Relaxed structures: Cmce Ga(001) on P63/mmc Na3P(0001)

4 cells of Ga(001) on 3 of Na3P(0001), with [1-10] along [1-100]; the film is strained by −2.9% and −5.0% in the plane and +4.7% along its normal. The learned potential PET-MAD placed the film on the substrate, for up to three pairs of terminations. DFT then relaxed up to 6 Å on each side of the interface, with the rest of the substrate held and the rest of the film rigid, and the same atoms of each slab alone.

The interface (Ga48Na54P18), relaxed in r2SCAN+rVV10:
120
Lattice="0 8.4854 0 -7.3486 -4.2427 0 0 0 53.76" pbc="T T F"
Na -4.898 -2.825 7.424
Na -7.347 1.418 7.424
Na -2.448 1.418 7.424
P -2.451 -1.414 8.841
P -4.901 2.829 8.841
P -0.002 2.829 8.841
Na -4.899 0 8.908
Na 0.001 0 8.908
Na -2.449 4.243 8.908
Na -4.906 -2.831 10.355
Na -2.457 1.411 10.355
Na -0.007 5.654 10.355
Na -2.461 -1.415 11.745
Na -4.911 2.828 11.745
Na -0.012 2.828 11.745
P -4.899 -2.829 13.218
Na -4.899 0 13.218
Na 0 0 13.218
P -2.449 1.414 13.218
Na -2.449 4.243 13.218
P 0 5.657 13.218
Na -2.449 -1.414 14.689
Na -4.899 2.829 14.689
Na 0 2.829 14.689
Na -4.899 -2.829 16.114
Na -2.449 1.414 16.114
Na 0 5.657 16.114
P -2.449 -1.414 17.585
Na -4.899 0 17.585
Na 0 0 17.585
P -4.899 2.829 17.585
P 0 2.829 17.585
Na -2.449 4.243 17.585
Na -4.899 -2.829 19.056
Na -2.449 1.414 19.056
Na 0 5.657 19.056
Na -2.449 -1.414 20.482
Na -4.899 2.829 20.482
Na 0 2.829 20.482
P -4.899 -2.829 21.953
Na -4.899 0 21.953
Na 0 0 21.953
P -2.449 1.414 21.953
Na -2.449 4.243 21.953
P 0 5.657 21.953
Na -2.449 -1.414 23.424
Na -4.899 2.829 23.424
Na 0 2.829 23.424
Na -4.899 -2.829 24.849
Na -2.449 1.414 24.849
Na 0 5.657 24.849
P -2.449 -1.414 26.32
Na -4.899 0 26.32
Na 0 0 26.32
P -4.899 2.829 26.32
P 0 2.829 26.32
Na -2.449 4.243 26.32
Na -2.47 1.41 27.692
Na -7.336 1.454 27.756
Na -4.881 5.65 27.776
Na -0.014 2.93 29.169
Na -4.949 2.784 29.328
Na -2.361 7.073 29.326
P -2.389 1.492 30.433
P -4.986 -2.772 30.635
P -7.307 1.396 30.588
Na -4.739 0.004 30.891
Na -0.026 0.033 30.878
Na -2.569 4.262 30.853
Na -7.326 -1.151 32.094
Na -5.525 2.392 32.746
Ga -2.562 1.462 32.787
Na -1.593 6.541 32.756
Ga -4.575 5.693 32.98
Ga -3.041 3.781 33.939
Ga -3.855 -0.42 34.004
Ga -0.413 0.656 34.079
Ga -0.643 4.466 34.722
Ga -6.199 -1.549 34.797
Ga -7.105 2.692 35.218
Ga -4.818 3.989 35.865
Ga -2.115 -0.426 36.057
Ga -4.648 -0.162 36.477
Ga -0.772 1.771 36.527
Ga -2.388 3.634 36.557
Ga -1.29 5.874 37.016
Ga -5.477 -2.522 37.229
Ga -5.695 1.889 37.251
Ga -3.364 -1.28 38.522
Ga -3.569 2.901 38.722
Ga -7.346 -3.498 38.803
Ga -7.295 0.725 38.938
Ga -6.099 -1.235 39.599
Ga -2.425 0.887 39.599
Ga -6.099 3.008 39.599
Ga -2.425 5.129 39.599
Ga -4.26 -0.176 41.163
Ga -0.585 1.945 41.163
Ga -4.26 4.066 41.163
Ga -0.585 6.188 41.163
Ga -5.419 -2.421 41.933
Ga -1.744 -0.3 41.933
Ga -5.419 1.821 41.933
Ga -1.744 3.943 41.933
Ga -7.296 -3.416 43.573
Ga -3.622 -1.294 43.573
Ga -7.296 0.827 43.573
Ga -3.622 2.948 43.573
Ga -6.134 -1.177 44.278
Ga -2.46 0.944 44.278
Ga -6.134 3.066 44.278
Ga -2.46 5.187 44.278
Ga -4.105 -0.385 46.144
Ga -0.431 1.736 46.144
Ga -4.105 3.858 46.144
Ga -0.431 5.979 46.144
Ga -5.303 -2.538 46.423
Ga -1.628 -0.417 46.423
Ga -5.303 1.705 46.423
Ga -1.628 3.826 46.423

The strained slab of Cmce Ga(001) alone (Ga48), relaxed in r2SCAN+rVV10:
48
Lattice="0 8.4854 0 -7.3486 -4.2427 0 0 0 25.6" pbc="T T F"
Ga -4.078 -1.751 6.749
Ga -0.399 0.362 6.713
Ga -4.077 2.493 6.744
Ga -0.399 4.606 6.711
Ga -6.504 -1.744 6.809
Ga -2.822 0.39 6.84
Ga -6.503 2.497 6.803
Ga -2.822 4.631 6.831
Ga -4.387 -0.116 8.885
Ga -0.72 1.989 8.862
Ga -4.382 4.128 8.882
Ga -0.716 6.234 8.86
Ga -5.562 -2.343 9.482
Ga -1.878 -0.237 9.496
Ga -5.56 1.903 9.479
Ga -1.875 4.009 9.493
Ga -7.303 -3.502 11.151
Ga -3.633 -1.382 11.158
Ga -7.303 0.742 11.15
Ga -3.632 2.862 11.157
Ga -6.137 -1.246 11.964
Ga -2.463 0.875 11.964
Ga -6.137 2.996 11.964
Ga -2.463 5.118 11.964
Ga -4.298 -0.188 13.528
Ga -0.624 1.933 13.528
Ga -4.298 4.055 13.528
Ga -0.624 6.176 13.528
Ga -5.457 -2.433 14.298
Ga -1.783 -0.311 14.298
Ga -5.457 1.81 14.298
Ga -1.783 3.931 14.298
Ga -7.334 -3.427 15.938
Ga -3.66 -1.306 15.938
Ga -7.334 0.816 15.938
Ga -3.66 2.937 15.938
Ga -6.172 -1.188 16.643
Ga -2.498 0.933 16.643
Ga -6.172 3.054 16.643
Ga -2.498 5.176 16.643
Ga -4.144 -0.397 18.509
Ga -0.469 1.725 18.509
Ga -4.144 3.846 18.509
Ga -0.469 5.967 18.509
Ga -5.341 -2.55 18.788
Ga -1.667 -0.428 18.788
Ga -5.341 1.693 18.788
Ga -1.667 3.815 18.788
